Relaxed crystal structures

Nb4Ge4Sb3Te (P4mm), relaxed in r2SCAN:
{"group": "P4mm", "cell": {"a": 3.756, "c": 16.452}, "sites": [["Ge", "2c", 0.5, 0, 0], ["Nb", "1a", 0, 0, 0.122], ["Sb", "1b", 0.5, 0.5, 0.1918], ["Sb", "1a", 0, 0, 0.3057], ["Nb", "1b", 0.5, 0.5, 0.3761], ["Ge", "2c", 0.5, 0, 0.4976], ["Nb", "1a", 0, 0, 0.6212], ["Te", "1b", 0.5, 0.5, 0.6906], ["Sb", "1a", 0, 0, 0.8102], ["Nb", "1b", 0.5, 0.5, 0.8761]]}

HfNb3Ge4Sb3Te (P4mm), relaxed in r2SCAN:
{"group": "P4mm", "cell": {"a": 3.77, "c": 16.628}, "sites": [["Ge", "2c", 0.5, 0, 0], ["Nb", "1a", 0, 0, 0.1209], ["Sb", "1b", 0.5, 0.5, 0.1899], ["Sb", "1a", 0, 0, 0.3026], ["Nb", "1b", 0.5, 0.5, 0.3717], ["Ge", "2c", 0.5, 0, 0.4935], ["Hf", "1a", 0, 0, 0.6201], ["Te", "1b", 0.5, 0.5, 0.6923], ["Sb", "1a", 0, 0, 0.8118], ["Nb", "1b", 0.5, 0.5, 0.8778]]}

HfNb3Ge4Sb3Te (P4mm), relaxed in PBEsol:
{"group": "P4mm", "cell": {"a": 3.732, "c": 16.524}, "sites": [["Ge", "2c", 0.5, 0, 0], ["Nb", "1a", 0, 0, 0.121], ["Sb", "1b", 0.5, 0.5, 0.1902], ["Sb", "1a", 0, 0, 0.3027], ["Nb", "1b", 0.5, 0.5, 0.3718], ["Ge", "2c", 0.5, 0, 0.4936], ["Hf", "1a", 0, 0, 0.6205], ["Te", "1b", 0.5, 0.5, 0.6931], ["Sb", "1a", 0, 0, 0.8113], ["Nb", "1b", 0.5, 0.5, 0.8778]]}

HfTa3Ge4Sb3Te (P4mm), relaxed in r2SCAN:
{"group": "P4mm", "cell": {"a": 3.779, "c": 16.495}, "sites": [["Ge", "2c", 0.5, 0, 0], ["Ta", "1a", 0, 0, 0.1209], ["Sb", "1b", 0.5, 0.5, 0.1896], ["Sb", "1a", 0, 0, 0.3027], ["Ta", "1b", 0.5, 0.5, 0.3715], ["Ge", "2c", 0.5, 0, 0.4932], ["Hf", "1a", 0, 0, 0.6206], ["Te", "1b", 0.5, 0.5, 0.6926], ["Sb", "1a", 0, 0, 0.8119], ["Ta", "1b", 0.5, 0.5, 0.8778]]}

HfNb5Ge6Sb5Te (P4mm), relaxed in r2SCAN:
{"group": "P4mm", "cell": {"a": 3.754, "c": 24.912}, "sites": [["Ge", "2c", 0.5, 0, 0], ["Nb", "1a", 0, 0, 0.0808], ["Sb", "1b", 0.5, 0.5, 0.1271], ["Sb", "1a", 0, 0, 0.2019], ["Nb", "1b", 0.5, 0.5, 0.2486], ["Ge", "2c", 0.5, 0, 0.3296], ["Nb", "1a", 0, 0, 0.4106], ["Sb", "1b", 0.5, 0.5, 0.4574], ["Sb", "1a", 0, 0, 0.5319], ["Nb", "1b", 0.5, 0.5, 0.5783], ["Ge", "2c", 0.5, 0, 0.6597], ["Hf", "1a", 0, 0, 0.7444], ["Te", "1b", 0.5, 0.5, 0.7928], ["Sb", "1a", 0, 0, 0.8739], ["Nb", "1b", 0.5, 0.5, 0.9184]]}

TiNb5Ge6Sb5Te (P4mm), relaxed in r2SCAN:
{"group": "P4mm", "cell": {"a": 3.739, "c": 24.687}, "sites": [["Ge", "2c", 0.5, 0, 0], ["Nb", "1a", 0, 0, 0.0817], ["Sb", "1b", 0.5, 0.5, 0.1288], ["Sb", "1a", 0, 0, 0.2044], ["Nb", "1b", 0.5, 0.5, 0.2515], ["Ge", "2c", 0.5, 0, 0.3335], ["Nb", "1a", 0, 0, 0.4154], ["Sb", "1b", 0.5, 0.5, 0.4627], ["Sb", "1a", 0, 0, 0.5382], ["Nb", "1b", 0.5, 0.5, 0.5852], ["Ge", "2c", 0.5, 0, 0.6676], ["Ti", "1a", 0, 0, 0.7489], ["Te", "1b", 0.5, 0.5, 0.7931], ["Sb", "1a", 0, 0, 0.872], ["Nb", "1b", 0.5, 0.5, 0.9175]]}

HfTaNb4Ge6Sb5Te (P4mm), relaxed in r2SCAN:
{"group": "P4mm", "cell": {"a": 3.757, "c": 24.854}, "sites": [["Ge", "2c", 0.5, 0, 0], ["Nb", "1a", 0, 0, 0.0809], ["Sb", "1b", 0.5, 0.5, 0.1274], ["Sb", "1a", 0, 0, 0.2021], ["Nb", "1b", 0.5, 0.5, 0.249], ["Ge", "2c", 0.5, 0, 0.3302], ["Nb", "1a", 0, 0, 0.4114], ["Sb", "1b", 0.5, 0.5, 0.4582], ["Sb", "1a", 0, 0, 0.5328], ["Nb", "1b", 0.5, 0.5, 0.5794], ["Ge", "2c", 0.5, 0, 0.6609], ["Hf", "1a", 0, 0, 0.7458], ["Te", "1b", 0.5, 0.5, 0.7941], ["Sb", "1a", 0, 0, 0.8745], ["Ta", "1b", 0.5, 0.5, 0.9188]]}

Hf2Nb4Ge6Sb5Te (P4mm), relaxed in r2SCAN:
{"group": "P4mm", "cell": {"a": 3.767, "c": 25.065}, "sites": [["Ge", "2c", 0.5, 0, 0], ["Nb", "1a", 0, 0, 0.0798], ["Sb", "1b", 0.5, 0.5, 0.1258], ["Sb", "1a", 0, 0, 0.2015], ["Hf", "1b", 0.5, 0.5, 0.2497], ["Ge", "2c", 0.5, 0, 0.3343], ["Nb", "1a", 0, 0, 0.4157], ["Sb", "1b", 0.5, 0.5, 0.4619], ["Sb", "1a", 0, 0, 0.5359], ["Nb", "1b", 0.5, 0.5, 0.5822], ["Ge", "2c", 0.5, 0, 0.6631], ["Hf", "1a", 0, 0, 0.7473], ["Te", "1b", 0.5, 0.5, 0.7952], ["Sb", "1a", 0, 0, 0.8746], ["Nb", "1b", 0.5, 0.5, 0.9186]]}

Hf2Nb4Ge6Sb5Te (P4/nmm), relaxed in r2SCAN:
{"group": "P4/nmm", "origin": 2, "cell": {"a": 3.743, "c": 51.841}, "sites": [["Te", "2c", 0.25, 0.25, 0.0319], ["Hf", "2c", 0.25, 0.25, 0.9419], ["Ge", "4f", 0.75, 0.25, 0.0986], ["Nb", "2c", 0.25, 0.25, 0.1378], ["Sb", "2c", 0.25, 0.25, 0.8397], ["Sb", "2c", 0.25, 0.25, 0.196], ["Nb", "2c", 0.25, 0.25, 0.7814], ["Ge", "4f", 0.75, 0.25, 0.258], ["Hf", "2c", 0.25, 0.25, 0.299], ["Sb", "2c", 0.25, 0.25, 0.6775], ["Sb", "2c", 0.25, 0.25, 0.3591], ["Nb", "2c", 0.25, 0.25, 0.6184], ["Ge", "4f", 0.75, 0.25, 0.4204], ["Nb", "2c", 0.25, 0.25, 0.4595], ["Sb", "2c", 0.25, 0.25, 0.518]]}
